Relaxed surfaces of CsCuHfS3 (Cmcm)

Miller indices refer to the conventional cell with roughly a = 3.8 Å, b = 15.5 Å, c = 9.8 Å. A slab's termination, or an adsorbate's site, needn't be the most stable one. Unless it was free, the lattice is the bulk crystal's, which may come from another functional.

A (130) slab (8 Cs, 8 Cu, 8 Hf and 24 S atoms), relaxed in r2SCAN with the first 22 atoms held:
48
Lattice="9.5887 0 0 0 9.8032 0 0 0 27.9016" pbc="T T F"
Cs 8.401 7.352 11.74
S 5.435 5.388 11.908
S 2.29 7.352 11.945
S 5.435 9.317 11.908
Hf 2.958 0 12.431
Hf 2.958 4.902 12.431
S 3.627 2.451 12.917
S 0.481 0.486 12.954
S 0.481 4.416 12.954
Cs 7.105 2.451 13.121
Cu 1.413 2.451 13.631
Cu 2.293 7.352 14.271
Cs 6.19 7.352 14.78
S 3.225 5.388 14.948
S 3.225 9.317 14.948
S 0.08 7.352 14.985
Hf 0.748 0 15.471
Hf 0.748 4.902 15.471
S 7.86 0.486 15.994
S 1.417 2.451 15.957
S 7.86 4.416 15.994
Cs 4.894 2.451 16.162
Cs 0.986 7.352 8.452
Cu 6.641 7.352 8.68
S 7.522 5.349 8.804
S 7.522 9.355 8.804
S 4.413 7.352 8.861
S 5.656 2.451 9.476
Hf 5.245 4.945 9.549
Hf 5.245 9.76 9.549
Cs 9.353 2.451 9.634
S 2.706 0.447 9.917
S 2.706 4.455 9.917
Cu 3.574 2.451 10.597
Cu 4.473 7.352 11.189
Cu 8.822 2.451 16.713
Cu 0.133 7.352 17.305
S 1 5.348 17.985
S 1 9.357 17.985
Cs 3.942 7.352 18.268
Hf 8.05 0.043 18.353
Hf 8.05 4.859 18.353
S 7.639 7.352 18.426
S 8.882 2.451 19.04
S 5.773 0.448 19.097
S 5.773 4.454 19.097
Cu 6.654 2.451 19.221
Cs 2.72 2.451 19.449

A (010) slab (4 Cs, 4 Cu, 4 Hf and 12 S atoms), relaxed in r2SCAN:
24
Lattice="3.7588 0 0 0 9.8032 0 0 0 31.656" pbc="T T F"
Cs 0 2.451 8.586
S 0 5.378 10.24
S 0 9.327 10.24
S 1.879 2.451 11.178
Cu 0 7.352 11.36
Hf 1.879 4.941 11.935
Hf 1.879 9.764 11.935
Cu 0 2.451 12.544
S 1.879 7.352 12.758
S 0 0.468 13.646
S 0 4.434 13.646
Cs 0 7.352 15.718
Cs 1.879 2.451 15.938
S 1.879 5.369 18.01
S 1.879 9.336 18.01
S 0 2.451 18.898
Cu 1.879 7.352 19.112
Hf 0 0.039 19.721
Hf 0 4.862 19.721
Cu 1.879 2.451 20.296
S 0 7.352 20.478
S 1.879 0.476 21.416
S 1.879 4.426 21.416
Cs 1.879 7.352 23.07

A (011) slab (6 Cs, 6 Cu, 6 Hf and 18 S atoms), relaxed in r2SCAN:
36
Lattice="3.7588 0 0 0 18.35 0 0 0 29.3918" pbc="T T F"
Cu 0 4.866 8.5
S 1.879 5.969 8.797
S 0 2.764 9.247
S 1.879 11.563 10.039
Cs 0 8.31 10.338
Hf 1.879 4.007 10.438
S 1.879 14.834 10.713
Cs 0 17.974 10.656
Hf 0 13.145 10.798
S 0 5.138 11.875
S 1.879 1.967 12.209
Cu 1.879 11.388 12.321
Cu 0 3.103 12.925
S 0 12.579 13.143
S 1.879 9.374 13.338
S 0 17.975 14.172
Hf 1.879 1.319 14.696
Cs 1.879 5.857 14.656
Hf 0 10.494 14.696
Cs 1.879 15.131 14.736
S 0 3.014 15.22
S 1.879 11.614 16.053
S 0 8.409 16.248
Cu 0 17.886 16.466
Cu 1.879 9.6 17.071
S 1.879 0.672 17.183
S 0 15.85 17.516
Hf 0 7.843 18.594
Cs 0 3.014 18.736
S 1.879 6.154 18.679
Hf 1.879 16.981 18.954
Cs 0 12.678 19.053
S 1.879 9.426 19.353
S 0 18.224 20.145
S 1.879 15.02 20.595
Cu 0 16.123 20.892

A (110) slab (6 Cs, 6 Cu, 6 Hf and 18 S atoms), relaxed in r2SCAN with the first 14 atoms held:
36
Lattice="7.9804 0 0 0 9.8032 0 0 0 27.083" pbc="T T F"
Cu 6.124 2.451 11.587
Cu 7.181 7.352 11.843
S 0.32 5.388 12.114
S 0.32 9.317 12.114
Cs 2.326 2.451 12.6
S 5.407 7.352 13.347
Hf 6.21 0 13.541
Hf 6.21 4.902 13.541
S 7.013 2.451 13.736
Cs 2.113 7.352 14.483
S 4.119 0.486 14.969
S 4.119 4.416 14.969
Cu 5.239 2.451 15.24
Cu 6.296 7.352 15.496
Cs 2.837 2.451 8.444
S 0.981 5.325 8.422
S 0.981 9.38 8.422
Cu 0.175 7.352 8.632
S 7.456 2.451 9.683
S 6.202 7.352 9.718
Hf 7.197 4.963 10.006
Hf 7.197 9.742 10.006
Cs 3.015 7.352 10.559
S 4.974 0.472 11.341
S 4.974 4.43 11.341
S 7.446 5.373 15.742
S 7.446 9.331 15.742
Cs 1.424 2.451 16.524
Hf 5.223 0.062 17.077
Hf 5.223 4.84 17.077
S 6.218 2.451 17.365
S 4.964 7.352 17.4
Cu 4.264 2.451 18.451
Cs 1.602 7.352 18.639
S 3.459 0.423 18.661
S 3.459 4.479 18.661

A (010) slab (8 Cs, 8 Cu, 8 Hf and 24 S atoms), relaxed in r2SCAN:
48
Lattice="7.5176 0 0 0 9.8032 0 0 0 32.1278" pbc="T T F"
Cs 0.057 7.352 8.529
Cs 5.569 2.451 8.783
S 1.884 5.375 10.492
S 5.639 5.391 10.477
S 1.884 9.33 10.492
S 5.639 9.313 10.477
S 0.031 2.451 11.364
S 3.714 2.451 11.386
Cu 1.914 7.352 11.631
Cu 5.611 7.352 11.644
Hf 0.01 0.005 12.189
Hf 0.01 4.897 12.189
Hf 3.748 4.905 12.182
Hf 3.748 9.8 12.182
Cu 5.639 2.451 12.708
Cu 1.863 2.451 12.777
S 0 7.352 12.995
S 3.761 7.352 13.019
S 1.881 0.473 13.895
S 5.637 0.487 13.87
S 1.881 4.428 13.895
S 5.637 4.414 13.87
Cs 1.875 7.352 15.948
Cs 5.645 7.352 15.941
Cs 3.763 2.451 16.18
Cs 7.51 2.451 16.187
S 3.757 5.375 18.233
S 3.757 9.33 18.233
S 0.001 5.389 18.257
S 0.001 9.316 18.257
S 1.877 2.451 19.109
S 5.638 2.451 19.133
Cu 3.775 7.352 19.35
Cu 7.516 7.352 19.42
Hf 1.89 0.003 19.946
Hf 1.89 4.898 19.946
Hf 5.628 4.907 19.939
Hf 5.628 9.798 19.939
Cu 0.027 2.451 20.484
Cu 3.725 2.451 20.497
S 1.925 7.352 20.742
S 5.607 7.352 20.764
S 3.755 0.473 21.636
S 3.755 4.428 21.636
S 0 0.49 21.651
S 0 4.412 21.651
Cs 0.07 7.352 23.345
Cs 5.581 2.451 23.599
